Relaxed structures: NbSe2ICl

In NbSe2ICl, one Cl atom in 6 was replaced by S or Br. All runs used one cell of 30 atoms, in which the atoms and the lattice relaxed.

NbSe2ICl (P-1), relaxed in r2SCAN+D3(BJ):
{"group": "P-1", "cell": {"a": 6.618, "b": 6.779, "c": 7.322, "alpha": 72.32, "beta": 68.07, "gamma": 62.87}, "sites": [["Cl", "2i", 0.0103, 0.8653, 0.2097], ["I", "2i", 0.1689, 0.5634, 0.7441], ["Nb", "2i", 0.25, 0.1119, 0.0001], ["Se", "2i", 0.3951, 0.9553, 0.3246], ["Se", "2i", 0.4568, 0.2684, 0.1289]]}

NbSe2ICl (P-1), relaxed in rVV10:
{"group": "P-1", "cell": {"a": 6.705, "b": 6.835, "c": 7.313, "alpha": 71.81, "beta": 67.67, "gamma": 63.15}, "sites": [["Cl", "2i", 0.0096, 0.8621, 0.2137], ["I", "2i", 0.1694, 0.5665, 0.7379], ["Nb", "2i", 0.25, 0.1111, 0.0002], ["Se", "2i", 0.3932, 0.9512, 0.3318], ["Se", "2i", 0.4564, 0.2707, 0.1295]]}

NbSe2ICl (P-1), relaxed in r2SCAN+rVV10:
{"group": "P-1", "cell": {"a": 6.619, "b": 6.782, "c": 7.321, "alpha": 72.34, "beta": 68.05, "gamma": 62.85}, "sites": [["Cl", "2i", 0.0103, 0.8653, 0.2098], ["I", "2i", 0.1693, 0.5634, 0.744], ["Nb", "2i", 0.2499, 0.1118, 0.0001], ["Se", "2i", 0.3948, 0.9555, 0.3249], ["Se", "2i", 0.4565, 0.2688, 0.1289]]}

S substituting for Cl in NbSe2ICl (P-1), 1 in 6, spin-polarized, relaxed in r2SCAN+D3(BJ):
30
Lattice="0.2381 4.7991 -6.8271 0.6556 -7.2698 -6.4644 -9.7317 -5.9675 0.4192" pbc="T T T"
Cl -8.59 -8.993 -11.456
Se -2.346 -2.318 -11.035
Se 0.376 -1.382 -8.753
Se -2.748 -7.381 -8.56
I -0.762 1.845 -8.446
I -3.814 -4.134 -8.157
Cl -3.133 -0.648 -7.976
I -6.951 -10.189 -7.911
Cl -6.196 -6.632 -7.776
Se -7.116 -2.976 -7.299
Se -0.401 -2.989 -7.318
Se -3.59 -9.021 -7.204
Nb -0.94 -0.511 -6.634
Nb -4.891 -1.884 -6.501
Nb -7.5 -0.517 -6.474
Nb -1.367 -7.926 -6.392
Nb -3.988 -6.576 -6.375
Nb -7.769 -7.881 -6.192
Se -5.273 0.584 -5.69
Se -1.756 -5.474 -5.571
Se -8.379 -5.414 -5.494
Cl -2.635 -1.758 -5.148
S -5.726 -7.844 -4.987
I -1.905 1.74 -4.968
I -5.033 -4.282 -4.704
I -8.093 -10.311 -4.397
Se -6.085 -1.063 -4.327
Se -9.168 -7.049 -4.095
Se -6.529 -6.138 -1.838
Cl -0.262 0.549 -1.406

S substituting for Cl in NbSe2ICl (P-1), 1 in 6, spin-polarized, relaxed in rVV10:
30
Lattice="0.2169 4.8353 -6.7788 0.6741 -7.3636 -6.4434 -9.8349 -6.0034 0.3889" pbc="T T T"
Cl -8.694 -9.109 -11.402
Se -2.392 -2.378 -10.932
Se 0.369 -1.406 -8.766
Se -2.774 -7.459 -8.578
I -0.782 1.858 -8.437
I -3.859 -4.176 -8.167
Cl -3.17 -0.641 -7.956
I -7.024 -10.287 -7.943
Cl -6.264 -6.681 -7.786
Se -0.413 -3.056 -7.292
Se -7.205 -3.016 -7.282
Se -3.624 -9.144 -7.19
Nb -0.944 -0.543 -6.6
Nb -4.948 -1.896 -6.478
Nb -7.605 -0.518 -6.452
Nb -1.37 -8.02 -6.377
Nb -4.039 -6.658 -6.353
Nb -7.865 -7.946 -6.196
Se -5.349 0.614 -5.657
Se -1.773 -5.529 -5.553
Se -8.47 -5.44 -5.479
Cl -2.667 -1.8 -5.101
S -5.796 -7.924 -4.953
I -1.941 1.739 -4.903
I -5.086 -4.328 -4.652
I -8.185 -10.421 -4.368
Se -6.172 -1.081 -4.268
Se -9.272 -7.121 -4.051
Se -6.58 -6.172 -1.902
Cl -0.265 0.564 -1.426

S substituting for Cl in NbSe2ICl (P-1), 1 in 6, spin-polarized, relaxed in r2SCAN+rVV10:
30
Lattice="0.2383 4.8024 -6.8302 0.6534 -7.2658 -6.4611 -9.7357 -5.9695 0.4212" pbc="T T T"
Cl -8.597 -8.989 -11.454
Se -2.349 -2.31 -11.034
Se 0.375 -1.379 -8.755
Se -2.751 -7.378 -8.559
I -0.761 1.849 -8.448
I -3.815 -4.131 -8.156
Cl -3.135 -0.644 -7.977
I -6.954 -10.186 -7.908
Cl -6.199 -6.629 -7.773
Se -7.118 -2.977 -7.299
Se -0.401 -2.988 -7.317
Se -3.592 -9.021 -7.2
Nb -0.942 -0.509 -6.635
Nb -4.893 -1.881 -6.502
Nb -7.504 -0.515 -6.476
Nb -1.369 -7.922 -6.389
Nb -3.992 -6.573 -6.372
Nb -7.775 -7.878 -6.19
Se -5.277 0.589 -5.692
Se -1.759 -5.468 -5.57
Se -8.384 -5.41 -5.492
Cl -2.637 -1.756 -5.147
S -5.73 -7.843 -4.982
I -1.908 1.743 -4.97
I -5.038 -4.28 -4.703
I -8.101 -10.309 -4.393
Se -6.088 -1.06 -4.326
Se -9.174 -7.047 -4.091
Se -6.532 -6.14 -1.838
Cl -0.261 0.549 -1.407

Br substituting for Cl in NbSe2ICl (P-1), 1 in 6, relaxed in r2SCAN+D3(BJ):
30
Lattice="0.2472 4.7586 -6.8477 0.6093 -7.326 -6.5719 -9.7834 -6.0214 0.3573" pbc="T T T"
Cl -8.67 -9.15 -11.653
Se -2.308 -2.382 -11.191
Se 0.323 -1.416 -8.884
Se -2.796 -7.44 -8.691
I -0.738 1.798 -8.477
I -3.888 -4.227 -8.267
Cl -3.16 -0.718 -8.055
I -7.027 -10.268 -8.036
Cl -6.286 -6.775 -7.799
Se -0.521 -3.059 -7.534
Se -7.135 -3.049 -7.369
Se -3.617 -9.075 -7.319
Nb -0.897 -0.603 -6.704
Nb -4.911 -1.945 -6.578
Nb -1.384 -7.988 -6.531
Nb -3.985 -6.622 -6.495
Nb -7.529 -0.596 -6.542
Nb -8.079 -8.002 -6.358
Se -5.303 0.507 -5.751
Se -1.755 -5.518 -5.74
Se -8.446 -5.542 -5.542
Cl -2.65 -1.819 -5.231
I -1.918 1.694 -5.027
Br -5.746 -7.943 -4.881
I -5.034 -4.353 -4.812
I -8.23 -10.416 -4.59
Se -6.112 -1.14 -4.386
Se -9.29 -7.174 -4.181
Se -6.578 -6.152 -1.879
Cl -0.234 0.538 -1.43

Br substituting for Cl in NbSe2ICl (P-1), 1 in 6, relaxed in rVV10:
30
Lattice="0.2252 4.7928 -6.7957 0.6369 -7.4195 -6.5474 -9.8909 -6.0479 0.3309" pbc="T T T"
Cl -8.769 -9.255 -11.583
Se -2.35 -2.438 -11.083
Se 0.327 -1.437 -8.885
Se -2.807 -7.513 -8.709
I -0.768 1.81 -8.467
I -3.934 -4.265 -8.269
I -7.096 -10.358 -8.059
Cl -3.206 -0.718 -8.039
Cl -6.349 -6.828 -7.802
Se -0.531 -3.121 -7.502
Se -3.645 -9.188 -7.305
Se -7.231 -3.087 -7.342
Nb -0.917 -0.625 -6.666
Nb -1.378 -8.076 -6.513
Nb -4.022 -6.694 -6.475
Nb -4.974 -1.955 -6.548
Nb -7.637 -0.593 -6.508
Nb -8.164 -8.065 -6.35
Se -1.759 -5.566 -5.713
Se -5.378 0.537 -5.716
Se -8.539 -5.564 -5.53
Cl -2.687 -1.853 -5.179
I -1.952 1.699 -4.954
Br -5.803 -8.038 -4.847
I -5.088 -4.4 -4.755
I -8.306 -10.515 -4.552
Se -6.199 -1.152 -4.317
Se -9.395 -7.236 -4.134
Se -6.641 -6.179 -1.935
Cl -0.236 0.555 -1.446

Br substituting for Cl in NbSe2ICl (P-1), 1 in 6, relaxed in r2SCAN+rVV10:
30
Lattice="0.2471 4.7624 -6.8503 0.6072 -7.3214 -6.5671 -9.7857 -6.0228 0.3594" pbc="T T T"
Cl -8.675 -9.144 -11.648
Se -2.312 -2.373 -11.188
Se 0.322 -1.412 -8.885
Se -2.798 -7.438 -8.689
I -0.737 1.802 -8.479
I -3.888 -4.223 -8.266
Cl -3.161 -0.714 -8.055
I -7.029 -10.264 -8.03
Cl -6.289 -6.771 -7.796
Se -0.521 -3.057 -7.532
Se -7.137 -3.048 -7.368
Se -3.62 -9.074 -7.314
Nb -0.899 -0.599 -6.704
Nb -4.912 -1.941 -6.577
Nb -1.386 -7.983 -6.526
Nb -3.989 -6.618 -6.491
Nb -7.531 -0.593 -6.542
Nb -8.082 -7.998 -6.354
Se -5.305 0.513 -5.752
Se -1.759 -5.511 -5.737
Se -8.45 -5.537 -5.54
Cl -2.652 -1.816 -5.229
I -1.921 1.698 -5.027
Br -5.749 -7.941 -4.878
I -5.039 -4.35 -4.81
I -8.235 -10.413 -4.584
Se -6.114 -1.136 -4.384
Se -9.293 -7.171 -4.176
Se -6.579 -6.153 -1.878
Cl -0.233 0.539 -1.43
